Relaxed crystal structures

MgGeTeO6 (P312), relaxed in r2SCAN:
{"group": "P312", "cell": {"a": 4.888, "c": 4.292}, "sites": [["Te", "1a", 0, 0, 0], ["Ge", "1d", "1/3", "2/3", 0.5], ["Mg", "1f", "2/3", "1/3", 0.5], ["O", "6l", 0.0157, 0.337, 0.7474]]}

GeTeO5 (P-1), relaxed in r2SCAN:
{"group": "P-1", "cell": {"a": 8.23, "b": 5.128, "c": 5.038, "alpha": 102.53, "beta": 113.76, "gamma": 63.74}, "sites": [["Te", "2i", 0.2941, 0.126, 0.3014], ["Ge", "2i", 0.1792, 0.6136, 0.8252], ["O", "2i", 0.0607, 0.123, 0.2933], ["O", "2i", 0.1794, 0.3198, 0.9503], ["O", "2i", 0.2429, 0.4953, 0.5141], ["O", "2i", 0.5495, 0.0887, 0.3447], ["O", "2i", 0.6633, 0.2374, 0.9216]]}

BeGeTeO6 (P42nm), relaxed in r2SCAN:
{"group": "P4_2nm", "cell": {"a": 4.434, "c": 8.574}, "sites": [["Be", "2a", 0, 0, 0], ["Ge", "2a", 0, 0, 0.3281], ["Te", "2a", 0, 0, 0.6652], ["O", "4c", 0.3017, 0.3017, 0.9946], ["O", "4c", 0.3048, 0.3048, 0.3354], ["O", "4c", 0.3102, 0.3102, 0.6609]]}

Ge2N2Te (Cmc21), relaxed in r2SCAN:
{"group": "Cmc2_1", "cell": {"a": 12.042, "b": 5.948, "c": 5.16}, "sites": [["Ge", "8b", 0.1892, 0.147, 0.29], ["N", "8b", 0.2258, 0.1255, 0.6353], ["Te", "4a", 0, 0.2791, 0.111]]}

MgGeTeO6 (P312), relaxed in r2SCAN:
{"group": "P312", "cell": {"a": 4.94, "c": 4.241}, "sites": [["Ge", "1a", 0, 0, 0], ["Te", "1d", "1/3", "2/3", 0.5], ["Mg", "1f", "2/3", "1/3", 0.5], ["O", "6l", 0.0121, 0.3329, 0.7506]]}

MgSnTeO6 (P312), relaxed in r2SCAN:
{"group": "P312", "cell": {"a": 5.073, "c": 4.451}, "sites": [["Sn", "1a", 0, 0, 0], ["Te", "1d", "1/3", "2/3", 0.5], ["Mg", "1f", "2/3", "1/3", 0.5], ["O", "6l", 0.0155, 0.3498, 0.7384]]}

MgSnTeO6 (P42nm), relaxed in r2SCAN:
{"group": "P4_2nm", "cell": {"a": 4.683, "c": 9.289}, "sites": [["Mg", "2a", 0, 0, 0], ["Sn", "2a", 0, 0, 0.3307], ["Te", "2a", 0, 0, 0.6663], ["O", "4c", 0.3099, 0.3099, 1.0085], ["O", "4c", 0.31, 0.31, 0.323], ["O", "4c", 0.2921, 0.2921, 0.6666]]}
